Relaxed crystal structures

SrAlON (I212121), relaxed in r2SCAN+rVV10:
{"group": "I2_12_12_1", "cell": {"a": 5.432, "b": 5.549, "c": 7.34}, "sites": [["Al", "4c", 0, 0.25, 0.131], ["Sr", "4c", 0, 0.25, 0.6115], ["N", "4a", 0.8458, 0, 0.25], ["O", "4b", 0.25, 0.1069, 0]]}

Ba2Sr3O5 (I4/mmm), relaxed in r2SCAN+rVV10:
{"group": "I4/mmm", "cell": {"a": 3.75, "c": 26.565}, "sites": [["Sr", "2a", 0, 0, 0], ["Ba", "4e", 0, 0, 0.1963], ["Sr", "4e", 0, 0, 0.4047], ["O", "2b", 0, 0, 0.5], ["O", "4e", 0, 0, 0.0951], ["O", "4e", 0, 0, 0.3083]]}

BaSr3CaO5 (I4mm), relaxed in r2SCAN+rVV10:
{"group": "I4mm", "cell": {"a": 3.645, "c": 26.011}, "sites": [["Ba", "2a", 0, 0, 0], ["Sr", "2a", 0, 0, 0.1948], ["Sr", "2a", 0, 0, 0.3918], ["Ca", "2a", 0, 0, 0.6007], ["Sr", "2a", 0, 0, 0.7932], ["O", "2a", 0, 0, 0.1021], ["O", "2a", 0, 0, 0.2966], ["O", "2a", 0, 0, 0.5109], ["O", "2a", 0, 0, 0.695], ["O", "2a", 0, 0, 0.8917]]}

Sr2CuAlO4 (P4/mmm), relaxed in r2SCAN:
{"group": "P4/mmm", "cell": {"a": 3.742, "c": 7.778}, "sites": [["Al", "1a", 0, 0, 0], ["Cu", "1b", 0, 0, 0.5], ["Sr", "2h", 0.5, 0.5, 0.2241], ["O", "2f", 0, 0.5, 0], ["O", "2g", 0, 0, 0.2693]]}

Sr2CuAlO4 (P4/mmm), relaxed in r2SCAN+rVV10:
{"group": "P4/mmm", "cell": {"a": 3.731, "c": 7.75}, "sites": [["Al", "1a", 0, 0, 0], ["Cu", "1b", 0, 0, 0.5], ["Sr", "2h", 0.5, 0.5, 0.2246], ["O", "2f", 0, 0.5, 0], ["O", "2g", 0, 0, 0.269]]}

Sr2CuAlO4 (Fmm2), relaxed in r2SCAN+rVV10:
{"group": "Fmm2", "cell": {"a": 6.779, "b": 9.724, "c": 7.209}, "sites": [["Sr", "8b", 0.25, 0.25, 0], ["Cu", "4a", 0, 0, 0.1134], ["Al", "4a", 0, 0, 0.7023], ["O", "8c", 0, 0.1786, 0.7689], ["O", "8d", 0.2321, 0, 0.5793]]}

Sr2CuAlO4 (P21/m), relaxed in r2SCAN+rVV10:
{"group": "P2_1/m", "cell": {"a": 4.962, "b": 17.556, "c": 5.22, "beta": 88.2}, "sites": [["Cu", "2a", 0, 0, 0], ["Cu", "2d", 0.5, 0, 0.5], ["Sr", "4f", 0.5005, 0.1173, 0.0078], ["Sr", "4f", 1.0006, 0.1178, 0.4873], ["Al", "2e", 0.9428, 0.25, 0.9228], ["Al", "2e", 0.448, 0.25, 0.5719], ["O", "4f", 0.2495, 0.997, 0.2504], ["O", "4f", 0.01, 0.157, 0.0302], ["O", "4f", 0.515, 0.1568, 0.4624], ["O", "2e", 0.5858, 0.25, 0.8839], ["O", "2e", 0.0893, 0.25, 0.6074]]}
